Relaxed point defects in TlSbO2 (C2/c)

Each is one defect in a periodic cell, named by the atoms that it adds and removes. Nearby atoms may have rearranged, and its site needn't be the most stable one. Unless it was free, the lattice is the bulk crystal's, which may come from another functional.

One O vacancy (O23Sb12Tl12, charge +2), loosely relaxed in r2SCAN+rVV10:
47
Lattice="0 -10.2684 0 4.6246 -5.1342 8.2554 -6.352 0 8.7688" pbc="T T T"
Tl -0.786 -3.643 1.134
O -0.613 -10.098 2.934
Sb 1.293 -6.068 3.126
Tl 1.34 -11.767 3.209
Tl -2.391 -6.625 3.313
O -0.349 -4.939 3.321
O -2.265 -10.401 5.151
O 1.344 -5.389 5.168
O 1.7 -10.515 5.296
Tl -0.268 -8.719 5.324
Sb -0.309 -4.231 5.318
O -2.008 -5.312 5.442
O 3.415 -10.014 7.132
Sb 1.788 -11.153 7.348
O -0.322 -4.956 7.319
Tl -1.709 -11.753 7.429
O -3.818 -10.309 7.435
Tl 1.704 -6.586 7.42
Sb -1.994 -6.066 7.434
O 0.213 -9.922 7.526
O -3.605 -4.881 7.618
O 4.394 -5.145 8.05
O 1.852 -10.515 9.373
Sb 3.704 -14.253 9.485
O -1.961 -5.464 9.469
Sb 0.252 -9.312 9.563
Tl -3.472 -8.779 9.615
O 2.009 -4.972 9.58
Tl -0.089 -3.571 9.567
O -1.456 -10.374 9.677
Sb -3.544 -4.246 9.653
O -5.159 -5.403 9.872
O 0.261 -10.09 11.543
Sb 2.186 -5.998 11.464
Tl -1.479 -6.7 11.642
Sb -1.455 -11.141 11.669
O -3.444 -4.878 11.708
O -3.106 -9.981 11.845
O 0.458 -4.972 11.777
Sb 0.627 -14.528 13.721
O -1.396 -10.451 13.67
Tl 0.658 -8.77 13.668
Tl -3.068 -3.68 13.845
Sb -3.035 -9.323 13.89
O -1.1 -5.415 13.978
Sb -0.805 -6.307 15.731
Tl -0.947 -11.755 15.852

One O vacancy (O23Sb12Tl12, charge +1, atomic moments summing to 0.4 μB), loosely relaxed in r2SCAN+rVV10:
47
Lattice="0 -10.2684 0 4.6246 -5.1342 8.2554 -6.352 0 8.7688" pbc="T T T"
Tl -0.808 -3.645 1.135
Sb -0.773 -9.179 1.173
O -0.649 -10.118 3.01
Sb 1.33 -6.043 3.125
Tl 1.331 -11.712 3.195
Tl -2.346 -6.641 3.282
O -0.321 -4.921 3.304
O -2.317 -10.381 5.215
O 1.366 -5.361 5.157
O 1.711 -10.517 5.325
Tl -0.282 -8.729 5.33
Sb -0.283 -4.2 5.301
O -1.973 -5.284 5.437
O 3.41 -10.049 7.171
O -0.287 -4.896 7.302
Tl -1.79 -11.764 7.438
Sb 1.766 -11.182 7.373
Sb -1.944 -6.029 7.435
O -3.92 -10.26 7.483
O 0.153 -9.983 7.53
Tl 1.72 -6.587 7.455
O -3.576 -4.873 7.622
O 4.081 -5.174 7.739
O 1.825 -10.493 9.378
O -1.903 -5.402 9.461
Tl 0.065 -3.547 9.524
Sb 0.167 -9.36 9.556
O 2.088 -5.067 9.584
O -1.484 -10.498 9.709
Tl -3.589 -8.788 9.698
Sb -3.507 -4.215 9.65
O -5.123 -5.374 9.87
Sb 2.182 -5.974 11.468
O 0.24 -10.109 11.555
Tl -1.433 -6.695 11.582
Sb -1.447 -11.182 11.714
O -3.413 -4.848 11.7
O 0.481 -4.887 11.757
O -3.07 -9.992 11.898
Sb 0.6 -14.497 13.716
O -1.379 -10.484 13.728
Tl 0.656 -8.777 13.665
Sb -3.01 -9.344 13.936
O -1.082 -5.448 13.902
Tl -3.045 -3.66 13.87
Sb -0.877 -6.294 15.687
Tl -0.919 -11.769 15.902

One Sb vacancy (O24Sb11Tl12, charge -3), loosely relaxed in r2SCAN+rVV10:
47
Lattice="0 -10.2684 0 4.6246 -5.1342 8.2554 -6.352 0 8.7688" pbc="T T T"
Tl 1.091 -11.751 3.037
Sb 1.273 -6 3.115
O -0.753 -10.173 3.16
O -0.397 -4.866 3.264
Tl -0.41 -8.827 5.138
O 1.308 -5.281 5.086
Sb -0.354 -4.182 5.286
O -2.37 -10.473 5.383
O 1.71 -10.37 5.355
Sb -3.954 -9.284 5.481
O -1.979 -5.37 5.457
O 3.447 -10.099 7.183
Sb 1.723 -11.151 7.304
O 3.825 -4.976 7.302
O -0.265 -4.885 7.265
Tl 1.973 -6.585 7.424
Tl -2.004 -11.7 7.511
O 0.067 -10.031 7.519
O -3.958 -9.925 7.47
Sb -1.864 -6.054 7.499
Tl -5.525 -6.667 7.699
O -3.509 -4.907 7.696
Sb -5.528 -0.912 7.791
O 1.8 -10.463 9.313
Tl 3.811 -8.722 9.334
Sb 0.133 -9.333 9.514
O 1.682 -5.621 9.526
O -1.793 -5.363 9.503
Tl 0.393 -3.691 9.463
O -4.996 -10.835 9.673
O -1.55 -10.407 9.71
Sb -3.416 -4.202 9.718
Tl -3.801 -8.839 9.778
O -5.127 -5.263 9.883
Sb 2.205 -6.045 11.396
Tl 2.271 -11.798 11.49
O 0.223 -10.111 11.512
Sb -1.478 -11.177 11.686
Tl -1.287 -6.577 11.723
O -3.375 -4.957 11.699
O 0.666 -4.754 11.741
O -3.028 -9.949 11.96
O -1.347 -10.55 13.742
Tl 0.646 -8.758 13.729
O -0.96 -5.277 13.81
Sb -2.94 -9.325 13.958
Tl -2.928 -3.688 14.076

One Sb vacancy (O24Sb11Tl12, charge -2, atomic moments summing to 0.8 μB), loosely relaxed in r2SCAN+rVV10:
47
Lattice="0 -10.2684 0 4.6246 -5.1342 8.2554 -6.352 0 8.7688" pbc="T T T"
Tl 1.103 -11.738 3.032
Sb 1.287 -6.006 3.117
O -0.735 -10.159 3.169
O -0.396 -4.893 3.275
O 1.325 -5.291 5.091
Tl -0.379 -8.823 5.15
Sb -0.339 -4.192 5.286
O -2.35 -10.463 5.363
O 1.702 -10.393 5.361
Sb -3.954 -9.302 5.476
O -1.984 -5.347 5.471
O 3.449 -10.109 7.178
Sb 1.724 -11.154 7.319
O 3.792 -5.018 7.273
O -0.25 -4.898 7.267
Tl 1.937 -6.603 7.432
Tl -1.977 -11.707 7.519
O 0.064 -10.039 7.526
O -3.95 -9.933 7.458
Sb -1.879 -6.029 7.501
Tl -5.517 -6.656 7.689
O -3.521 -4.883 7.698
Sb -5.533 -0.901 7.769
O 1.808 -10.451 9.318
Tl 3.821 -8.735 9.334
Sb 0.134 -9.332 9.516
O 1.69 -5.613 9.541
O -1.786 -5.319 9.498
Tl 0.407 -3.707 9.451
O -5 -10.812 9.646
O -1.556 -10.401 9.714
Sb -3.43 -4.186 9.72
Tl -3.786 -8.852 9.777
O -5.121 -5.276 9.889
Sb 2.224 -6.029 11.406
Tl 2.257 -11.788 11.504
O 0.221 -10.099 11.512
Sb -1.475 -11.17 11.689
Tl -1.324 -6.577 11.709
O -3.374 -4.937 11.704
O 0.647 -4.784 11.748
O -3.058 -9.978 11.961
O -1.34 -10.528 13.73
Tl 0.647 -8.742 13.719
O -0.965 -5.288 13.833
Sb -2.955 -9.338 13.958
Tl -2.954 -3.695 14.068

One interstitial O atom (O25Sb12Tl12, charge -2), loosely relaxed in r2SCAN+rVV10:
49
Lattice="0 -10.2684 0 4.6246 -5.1342 8.2554 -6.352 0 8.7688" pbc="T T T"
Tl -0.789 -3.709 1.151
O 0.334 -7.675 1.873
Tl 1.266 -11.684 3.014
Sb 1.389 -6.199 2.986
O -0.829 -10.073 3.093
Tl -2.313 -6.723 3.247
O -0.307 -5.115 3.269
O 1.416 -5.261 5.15
Tl -0.342 -8.752 5.24
Sb -0.272 -4.254 5.208
O -2.319 -10.464 5.348
O 1.7 -10.47 5.283
O -1.963 -5.345 5.428
Sb -3.974 -9.363 5.523
O 3.407 -10.087 7.151
O -0.249 -4.896 7.247
Sb 1.735 -11.188 7.302
Tl 1.812 -6.613 7.275
O 3.733 -4.873 7.285
Sb -1.882 -6.041 7.438
Tl -1.883 -11.785 7.475
O -3.917 -10.076 7.534
O 0.129 -10.001 7.477
O -3.489 -4.877 7.654
Tl -5.509 -6.644 7.775
O 1.793 -10.54 9.328
Sb 3.725 -14.308 9.429
Sb 0.165 -9.372 9.518
O -1.781 -5.404 9.456
Tl 0.274 -3.717 9.481
O 2.022 -5.625 9.575
O -1.427 -10.561 9.682
O -5.588 -10.32 9.686
Tl -3.581 -8.66 9.71
Sb -3.336 -4.151 9.713
O -5.006 -5.243 9.88
O 0.232 -10.034 11.54
Sb 2.177 -6.11 11.527
Sb -1.392 -11.197 11.702
Tl -1.452 -6.607 11.737
O -3.244 -4.767 11.651
O 0.581 -4.909 11.778
O -3.031 -10.032 11.875
O -1.352 -10.521 13.724
Tl 0.641 -8.762 13.741
Sb -2.978 -9.365 13.899
O -0.985 -5.38 13.949
Tl -3.027 -3.609 13.885
Sb -0.996 -5.998 15.995

One interstitial Tl atom (O24Sb12Tl13, charge +3), loosely relaxed in r2SCAN+rVV10:
49
Lattice="0 -10.2684 0 4.6246 -5.1342 8.2554 -6.352 0 8.7688" pbc="T T T"
Sb -0.814 -9.867 1.138
O -0.793 -10.33 3.108
Tl 1.319 -11.934 3.304
Tl -2.276 -6.537 3.312
Sb 1.358 -5.721 3.397
O -0.336 -4.685 3.5
O -2.369 -10.655 5.326
O 1.669 -10.356 5.253
Tl -0.424 -8.81 5.312
O 1.422 -5.043 5.315
Sb -3.96 -9.445 5.503
Sb -0.371 -4.067 5.508
O -2.018 -5.243 5.58
O 3.463 -9.973 7.018
Sb 1.802 -11.128 7.249
Tl 1.646 -6.734 7.23
O 3.81 -5.1 7.399
O -0.277 -4.974 7.396
Tl -1.805 -11.878 7.486
O 0.123 -10.043 7.479
O -3.895 -10.217 7.56
Sb -2.012 -5.972 7.559
O -3.647 -4.78 7.721
O 1.884 -10.477 9.255
Tl 3.78 -8.691 9.347
Sb 0.251 -9.323 9.458
O 2.071 -5.606 9.535
O -1.921 -5.209 9.531
Tl 0.241 -3.638 9.538
O -1.493 -10.42 9.625
Tl -3.371 -9.161 9.631
O -5.461 -10.834 9.719
Sb -3.525 -4.043 9.717
Tl -5.599 -7.486 9.804
O -5.17 -5.187 10.046
O 0.268 -10.086 11.435
Sb -1.375 -11.213 11.613
Tl -1.505 -6.568 11.631
Sb 2.107 -6.237 11.618
O 0.582 -4.951 11.747
O -3.045 -10.091 11.8
O -3.363 -4.655 11.806
O -1.367 -10.449 13.59
Tl 0.659 -8.686 13.629
Sb -3.034 -9.263 13.791
O -0.974 -5.448 13.946
Tl -2.851 -3.554 14.063
Tl -0.914 -11.462 15.516
Sb -0.895 -6.26 15.868

One interstitial Tl atom (O24Sb12Tl13, charge +1), loosely relaxed in r2SCAN+rVV10:
49
Lattice="0 -10.2684 0 4.6246 -5.1342 8.2554 -6.352 0 8.7688" pbc="T T T"
O -0.877 -10.177 3.016
Tl 1.29 -11.932 3.096
Tl 1.264 -8.705 3.142
Sb 1.251 -5.536 3.063
Tl -2.167 -6.578 3.299
O -0.356 -4.387 3.285
O 1.318 -5.04 5.113
O -2.399 -10.684 5.265
O 1.758 -10.473 5.358
Sb -0.335 -3.94 5.385
O -1.915 -5.168 5.462
Tl -0.629 -8.858 5.633
Tl 1.631 -6.648 7.137
O 3.496 -10.298 7.217
Sb 1.742 -11.285 7.325
O 3.675 -5.129 7.281
O -0.244 -4.766 7.346
O -3.892 -10.156 7.446
Tl -1.87 -11.886 7.501
Sb -1.901 -5.883 7.473
O 0.134 -10.084 7.563
O -3.52 -4.715 7.63
Tl -5.397 -6.635 7.836
Sb 3.624 -14.66 9.226
Tl 3.683 -8.641 9.17
O 1.845 -10.614 9.339
Tl -3.235 -8.871 9.394
O 2.036 -5.593 9.451
O -1.887 -5.236 9.498
O -5.557 -10.48 9.634
Sb 0.218 -9.481 9.605
Sb -3.416 -3.938 9.602
Tl 0.212 -3.639 9.604
O -1.409 -10.644 9.738
O -5.143 -4.926 9.815
Sb 2.153 -6.233 11.496
O 0.321 -10.251 11.578
Tl -1.593 -6.583 11.685
O 0.52 -5.079 11.7
O -3.411 -4.493 11.675
Sb -1.344 -11.354 11.76
O -2.893 -10.107 11.987
Tl 0.583 -8.749 13.643
Sb 0.625 -14.617 13.682
O -1.233 -10.739 13.814
O -1.048 -5.419 13.936
Sb -2.802 -9.515 14.05
Tl -2.91 -3.533 14.054
Sb -0.933 -6.147 15.918

One interstitial Sb atom (O24Sb13Tl12, charge +3), relaxed in r2SCAN+rVV10:
49
Lattice="0 -10.2684 0 4.6246 -5.1342 8.2554 -6.352 0 8.7688" pbc="T T T"
Sb 1.204 -5.744 3.026
Tl 1.347 -2.222 3.058
O -0.797 -9.75 3.212
Sb 1.283 -9.27 3.181
O -0.247 -4.403 3.298
Tl -2.286 -6.693 3.421
Sb -2.237 -0.924 3.388
O 1.702 -10.306 4.933
O 1.339 -5.276 5.122
O -2.326 -10.443 5.377
Sb -0.207 -4.038 5.424
O -1.877 -5.128 5.453
Tl -0.61 -8.588 5.776
O 3.292 -10.261 7.13
Tl 1.708 -6.646 7.285
Sb 1.679 -11.372 7.425
Sb -1.923 -5.898 7.428
O 3.91 -5.049 7.428
O -0.206 -4.85 7.379
Tl -1.875 -11.836 7.492
O -3.953 -10.105 7.482
O 0.206 -10.058 7.536
O -3.568 -4.749 7.561
Sb -5.491 -1.064 7.583
Tl -5.466 -6.641 7.695
Sb 3.677 -14.439 9.244
Tl 3.665 -8.719 9.228
Tl -3.22 -8.586 9.259
O 1.775 -10.843 9.374
O -1.939 -5.292 9.444
Sb -3.508 -4.055 9.546
O -1.474 -10.45 9.63
Sb 0.278 -9.489 9.619
O 2.26 -5.489 9.611
Tl 0.115 -3.695 9.66
O -5.21 -5.082 9.75
O -5.446 -10.148 10.116
O 0.205 -10.317 11.545
Sb -1.595 -11.196 11.623
Tl -1.503 -6.697 11.584
O -3.497 -4.629 11.633
O -2.983 -9.705 11.799
O 0.613 -5.127 11.751
Tl 0.659 -8.771 13.553
Sb 0.561 -14.592 13.678
O -1.449 -10.676 13.674
O -1.006 -5.608 13.923
Tl -2.915 -3.685 13.993
Sb -2.852 -9.366 14.086

O in place of one Tl atom (O25Sb12Tl11, charge +1), loosely relaxed in r2SCAN+rVV10:
48
Lattice="0 -10.2684 0 4.6246 -5.1342 8.2554 -6.352 0 8.7688" pbc="T T T"
Tl 1.273 -11.844 3.072
O -0.762 -10.123 3.056
Sb 1.324 -6.167 3.109
Tl -2.276 -6.579 3.294
Sb -2.338 -1.067 3.291
O -0.183 -4.925 3.488
O -2.267 -10.629 5.293
O 1.769 -10.387 5.295
Tl -0.378 -8.804 5.308
O 1.522 -5.534 5.31
Sb -0.131 -4.333 5.442
Sb -3.902 -9.465 5.468
Tl -3.927 -3.613 5.536
O -1.87 -5.307 5.642
Sb 1.783 -11.059 7.344
O 3.159 -9.44 7.301
Tl 1.872 -6.47 7.302
O 3.747 -5.104 7.272
O -0.045 -5.26 7.42
O -3.869 -10.185 7.465
O 0.119 -10.012 7.492
Sb -1.921 -6.154 7.55
Tl -1.836 -11.804 7.581
Sb -5.515 -1.07 7.62
O -3.603 -5.022 7.693
O 2.744 -8.341 8.113
Sb 3.834 -14.632 9.307
O 1.656 -10.726 9.369
O 2.23 -5.592 9.423
Tl -3.527 -8.744 9.548
O -1.842 -5.335 9.483
O -5.509 -10.62 9.615
Sb 0.26 -9.342 9.567
Tl 0.184 -3.701 9.57
O -1.463 -10.379 9.733
Sb -3.572 -4.304 9.7
O -5.081 -5.577 9.904
O 0.254 -10.012 11.609
Sb -1.457 -11.025 11.729
Tl -1.36 -6.675 11.661
O -3.406 -5.001 11.733
O 0.682 -5.013 11.689
O -3.093 -9.828 11.802
Sb -3.134 -9.106 13.69
O -1.516 -10.24 13.774
O -0.957 -5.418 13.883
Tl -2.927 -3.672 13.854
Tl -1.017 -11.662 15.933

O in place of one Tl atom (O25Sb12Tl11, charge -1), loosely relaxed in r2SCAN+rVV10:
48
Lattice="0 -10.2684 0 4.6246 -5.1342 8.2554 -6.352 0 8.7688" pbc="T T T"
Sb -0.764 -9.583 1.084
O -0.707 -10.235 3.117
Tl 1.331 -11.88 3.151
Sb 1.326 -6.049 3.21
Tl -2.227 -6.642 3.257
O -0.317 -4.94 3.297
Sb -2.375 -1.076 3.3
O 1.349 -5.247 5.204
Sb -0.321 -4.137 5.235
O -2.325 -10.625 5.315
O 1.77 -10.37 5.288
Tl -0.421 -8.781 5.271
O -1.955 -5.304 5.461
Tl -3.952 -3.617 5.479
O 3.398 -9.728 7.199
Sb 1.776 -11.076 7.326
O -0.379 -4.59 7.309
Tl 1.627 -6.819 7.402
O 3.782 -5.17 7.358
O -3.935 -10.22 7.496
O 0.184 -9.917 7.5
Sb -1.846 -5.918 7.495
Tl -1.839 -11.786 7.569
Tl -5.564 -6.542 7.692
O -3.569 -4.9 7.677
Sb -5.556 -1.179 7.68
O 3.377 -8.526 8.04
O 1.697 -10.733 9.35
O -1.839 -5.259 9.528
Sb 0.313 -9.341 9.592
Tl -3.559 -8.765 9.562
O 2.171 -5.507 9.555
Tl 0.207 -3.633 9.608
O -5.499 -10.759 9.695
O -1.434 -10.345 9.705
Sb -3.565 -4.246 9.733
O -4.961 -5.628 9.928
O 0.278 -10.105 11.588
Tl -1.424 -6.652 11.641
Sb -1.457 -11.099 11.685
O 0.611 -5.05 11.743
O -3.06 -9.865 11.808
O -3.391 -4.882 11.775
O -1.449 -10.379 13.705
Sb 0.626 -14.649 13.764
Sb -3.035 -9.168 13.759
O -1.012 -5.528 13.909
Tl -2.982 -3.725 14.036

O in place of one Tl atom (O25Sb12Tl11, charge -3), loosely relaxed in r2SCAN+rVV10:
48
Lattice="0 -10.2684 0 4.6246 -5.1342 8.2554 -6.352 0 8.7688" pbc="T T T"
Sb -0.726 -9.683 1.066
O -0.932 -1.458 1.329
Tl 1.036 -1.76 2.803
O -0.864 -10.027 3.175
Tl -2.226 -6.726 3.192
Sb 1.325 -6.102 3.21
O -0.307 -4.972 3.327
O -2.365 -10.581 5.244
O 1.676 -10.474 5.239
O 1.373 -5.329 5.214
Tl -0.384 -8.833 5.268
Sb -0.307 -4.228 5.289
Sb -3.924 -9.378 5.418
O -1.96 -5.386 5.452
Sb 1.713 -11.274 7.226
O 3.345 -10.152 7.156
O 3.897 -5.147 7.275
O -0.345 -4.796 7.321
Tl -1.887 -11.776 7.397
O -3.777 -9.999 7.438
O 0.106 -10.076 7.462
Sb -1.871 -6.055 7.477
Tl 1.903 -6.766 7.638
O -3.554 -4.975 7.678
Sb -5.331 -0.987 7.701
O 1.658 -10.846 9.288
Sb 0.238 -9.496 9.529
O -1.857 -5.442 9.519
O 1.814 -5.002 9.495
O -5.103 -10.43 9.616
Tl -3.43 -8.698 9.643
Tl -0.004 -3.515 9.608
O -1.498 -10.488 9.69
Sb -3.512 -4.332 9.723
O -5.016 -5.583 9.947
Sb 2.149 -6.08 11.261
O 0.241 -10.218 11.546
Sb -1.523 -11.171 11.723
Tl -1.329 -6.669 11.739
O 0.498 -4.848 11.71
O -3.364 -4.969 11.776
O -2.961 -9.818 11.91
Tl 0.648 -8.853 13.698
O -1.391 -10.537 13.761
O -0.9 -5.429 13.939
Sb -3.019 -9.356 13.968
Tl -2.973 -3.727 13.996
Tl -1.016 -11.82 16.017

O in place of one Tl atom (O25Sb12Tl11, charge -2, atomic moments summing to 0.7 μB), loosely relaxed in r2SCAN+rVV10:
48
Lattice="0 -10.2684 0 4.6246 -5.1342 8.2554 -6.352 0 8.7688" pbc="T T T"
Sb -0.733 -10.007 1.105
O -0.9 -1.661 1.408
Tl 1.075 -1.912 2.865
O -0.9 -9.952 3.144
Tl -2.215 -6.685 3.168
Sb 1.31 -6.083 3.158
O -0.294 -4.923 3.335
O -2.371 -10.482 5.219
O 1.662 -10.485 5.243
O 1.385 -5.392 5.201
Tl -0.302 -8.768 5.293
Sb -0.279 -4.258 5.323
Sb -3.935 -9.264 5.438
O -1.959 -5.375 5.458
O 3.353 -10.123 7.139
Sb 1.719 -11.237 7.25
O 3.894 -5.129 7.337
O -0.306 -4.902 7.328
Tl -1.853 -11.744 7.385
O -3.751 -9.963 7.43
O 0.11 -10.037 7.473
Sb -1.897 -6.091 7.467
Tl 1.847 -6.846 7.551
Sb -5.299 -0.952 7.631
O -3.562 -4.98 7.658
O 1.681 -10.783 9.3
Sb 0.227 -9.475 9.549
O -1.866 -5.459 9.502
O 1.867 -5.045 9.508
Tl 0.017 -3.51 9.524
O -5.115 -10.421 9.618
O -1.495 -10.496 9.69
Tl -3.385 -8.681 9.688
Sb -3.501 -4.32 9.677
O -5.043 -5.524 9.912
Sb 2.083 -6.035 11.417
O 0.241 -10.212 11.549
Sb -1.502 -11.204 11.71
Tl -1.376 -6.621 11.749
O -3.386 -4.94 11.749
O 0.479 -4.772 11.726
O -2.982 -9.895 11.894
O -1.395 -10.574 13.747
Tl 0.642 -8.876 13.692
Sb -3.017 -9.383 13.929
O -0.92 -5.313 13.96
Tl -3.035 -3.677 13.955
Tl -1.053 -11.801 16.042

O in place of one Sb atom (O25Sb11Tl12, charge +1), loosely relaxed in r2SCAN+rVV10:
48
Lattice="0 -10.2684 0 4.6246 -5.1342 8.2554 -6.352 0 8.7688" pbc="T T T"
O -0.356 -9.607 1.611
O -0.674 -10.039 2.968
Sb 1.271 -6.024 3.105
Tl 1.36 -11.861 3.233
O -0.421 -4.927 3.274
O 1.332 -5.271 5.065
O 1.667 -10.452 5.321
O -2.221 -10.382 5.254
Sb -0.35 -4.198 5.262
Tl -0.283 -8.724 5.378
Sb -3.926 -9.372 5.516
O -2.005 -5.327 5.475
O 3.422 -10.108 7.118
O 3.636 -5.033 7.097
O -0.243 -4.895 7.246
Sb 1.741 -11.199 7.317
Tl 1.811 -6.555 7.392
Tl -1.935 -11.748 7.504
O 0.08 -10.073 7.516
Sb -1.901 -6.001 7.483
O -3.968 -10.038 7.589
Tl -5.54 -6.663 7.662
O -3.56 -4.884 7.697
O 1.836 -10.483 9.297
Tl 3.817 -8.752 9.314
Tl 0.328 -3.694 9.439
Sb 0.176 -9.359 9.511
O 1.655 -5.595 9.541
O -1.789 -5.284 9.471
O -1.508 -10.439 9.717
Tl -3.555 -8.711 9.74
Sb -3.465 -4.2 9.697
O -5.557 -10.311 9.907
O -5.142 -5.297 9.891
Sb 2.129 -6.04 11.365
Tl 2.266 -11.814 11.51
O 0.267 -10.088 11.501
Tl -1.374 -6.626 11.648
Sb -1.41 -11.181 11.696
O -3.38 -4.954 11.687
O 0.558 -4.855 11.789
O -3.089 -10.086 11.92
O -1.322 -10.478 13.694
Tl 0.639 -8.742 13.708
Sb -2.988 -9.365 13.911
O -0.887 -5.466 13.921
Tl -2.967 -3.711 13.939
Sb -1.052 -5.994 15.922

O in place of one Sb atom (O25Sb11Tl12, charge -1), loosely relaxed in r2SCAN+rVV10:
48
Lattice="0 -10.2684 0 4.6246 -5.1342 8.2554 -6.352 0 8.7688" pbc="T T T"
Tl -0.8 -3.602 1.105
Tl 1.192 -11.712 3.121
Sb 1.238 -6.054 3.132
Sb -2.282 -0.871 3.229
O -0.649 -10.137 3.341
O -0.374 -4.863 3.336
O 1.315 -5.382 5.161
O -2.519 -10.741 5.274
Tl -0.398 -8.792 5.264
O 1.699 -10.331 5.388
Sb -0.334 -4.24 5.363
O -1.993 -5.372 5.507
O 3.451 -10.089 7.2
Sb 1.732 -11.148 7.325
Tl 1.698 -6.733 7.263
O -0.265 -5.015 7.346
O -3.911 -9.981 7.42
O 3.742 -4.931 7.418
O 0.054 -10.035 7.537
Sb -1.961 -6.079 7.53
Tl -1.933 -11.753 7.556
Tl -5.572 -6.693 7.705
O -3.579 -4.897 7.709
Sb -5.44 -0.942 7.844
O 3.32 -14.619 8.724
O 1.794 -10.452 9.327
O 2.267 -5.155 9.262
Sb 0.13 -9.329 9.539
O -1.868 -5.375 9.528
Tl 0.195 -3.589 9.467
O -4.99 -10.845 9.677
O -1.552 -10.402 9.731
Sb -3.501 -4.225 9.731
Tl -3.747 -8.822 9.799
O -5.171 -5.341 9.903
Tl 2.26 -11.796 11.507
O 0.224 -10.09 11.526
O 0.694 -4.846 11.565
Sb -1.476 -11.153 11.714
Tl -1.363 -6.616 11.727
O -3.444 -4.959 11.733
O -3.043 -9.942 11.984
Sb 0.636 -14.515 13.674
Tl 0.641 -8.765 13.743
O -1.347 -10.537 13.756
O -1.075 -5.224 13.836
Tl -3.03 -3.605 13.875
Sb -2.937 -9.315 13.985

O in place of one Sb atom (O25Sb11Tl12, charge -3), loosely relaxed in r2SCAN+rVV10:
48
Lattice="0 -10.2684 0 4.6246 -5.1342 8.2554 -6.352 0 8.7688" pbc="T T T"
O 0.345 -1.874 0.847
O -0.599 -9.887 3.146
Tl 1.069 -11.696 3.233
Tl -2.353 -6.728 3.273
Sb 1.362 -6.011 3.267
O -0.333 -4.948 3.405
Tl -0.357 -8.65 5.239
O -2.314 -10.313 5.314
O 1.342 -5.27 5.256
O 1.661 -10.246 5.355
Sb -3.87 -9.106 5.431
Sb -0.364 -4.216 5.39
O -2.038 -5.353 5.489
Sb 1.579 -11.19 7.233
O 3.335 -10.192 7.24
O 3.964 -4.919 7.218
Tl -2.075 -11.616 7.447
O -3.954 -9.828 7.411
O -0.391 -4.908 7.352
O 0.01 -9.956 7.496
Sb -2.022 -6.036 7.521
Tl 2.078 -6.435 7.601
Tl -5.588 -6.649 7.717
O -3.616 -4.816 7.693
O 1.543 -10.78 9.297
O -4.815 -11.218 9.397
O 1.877 -5.054 9.42
Sb 0.108 -9.389 9.535
Tl 3.576 -8.907 9.508
O -1.974 -5.412 9.543
Tl 0.136 -3.513 9.458
O -1.647 -10.329 9.714
Tl -4.021 -8.839 9.795
Sb -3.535 -4.165 9.765
O -5.124 -5.363 9.991
Sb 2.334 -5.717 11.22
O 0.157 -10.158 11.534
Sb -1.606 -11.088 11.707
Tl -1.2 -6.472 11.688
O 0.734 -4.522 11.683
O -3.402 -4.829 11.809
O -3.023 -9.718 12.004
Tl 0.653 -8.749 13.682
O -0.916 -5.054 13.674
O -1.406 -10.514 13.783
Sb -2.956 -9.26 14.063
Tl -2.987 -3.568 14.073
Sb -0.872 -6.043 15.646

O in place of one Sb atom (O25Sb11Tl12, charge -2, atomic moments summing to 0.8 μB), loosely relaxed in r2SCAN+rVV10:
48
Lattice="0 -10.2684 0 4.6246 -5.1342 8.2554 -6.352 0 8.7688" pbc="T T T"
O 0.273 -1.782 0.898
O -0.594 -9.917 3.178
Sb 1.354 -6.002 3.247
Tl 1.099 -11.708 3.263
O -0.346 -4.947 3.41
Tl -0.35 -8.67 5.247
O 1.363 -5.28 5.246
O -2.318 -10.336 5.274
O 1.666 -10.234 5.385
Sb -3.888 -9.131 5.412
Sb -0.346 -4.236 5.396
O -2.024 -5.362 5.516
O 3.884 -5.007 7.122
O 3.365 -10.156 7.245
Sb 1.608 -11.161 7.262
O -3.969 -9.86 7.38
O -0.337 -4.942 7.359
Tl -2.062 -11.64 7.463
O -0.026 -10.001 7.491
Sb -2.006 -6.025 7.542
Tl 2.055 -6.467 7.597
O -3.601 -4.808 7.713
O 1.589 -10.678 9.294
O -4.903 -11.152 9.382
O 1.863 -5.118 9.438
Tl 0.169 -3.536 9.438
Sb 0.068 -9.378 9.511
Tl 3.592 -8.878 9.512
O -1.925 -5.347 9.549
O -1.66 -10.356 9.726
Tl -3.974 -8.848 9.779
Sb -3.532 -4.151 9.769
O -5.13 -5.339 9.987
Sb 2.338 -5.735 11.266
Tl 2.248 -11.822 11.525
O 0.16 -10.111 11.515
Sb -1.583 -11.074 11.734
Tl -1.262 -6.508 11.676
O 0.716 -4.571 11.662
O -3.397 -4.838 11.806
O -3.035 -9.738 12.025
Tl 0.69 -8.734 13.671
O -0.925 -5.095 13.667
O -1.372 -10.451 13.791
Tl -2.992 -3.582 14.048
Sb -2.952 -9.235 14.071
Sb -0.883 -6.078 15.624
Tl -0.957 -11.75 15.959
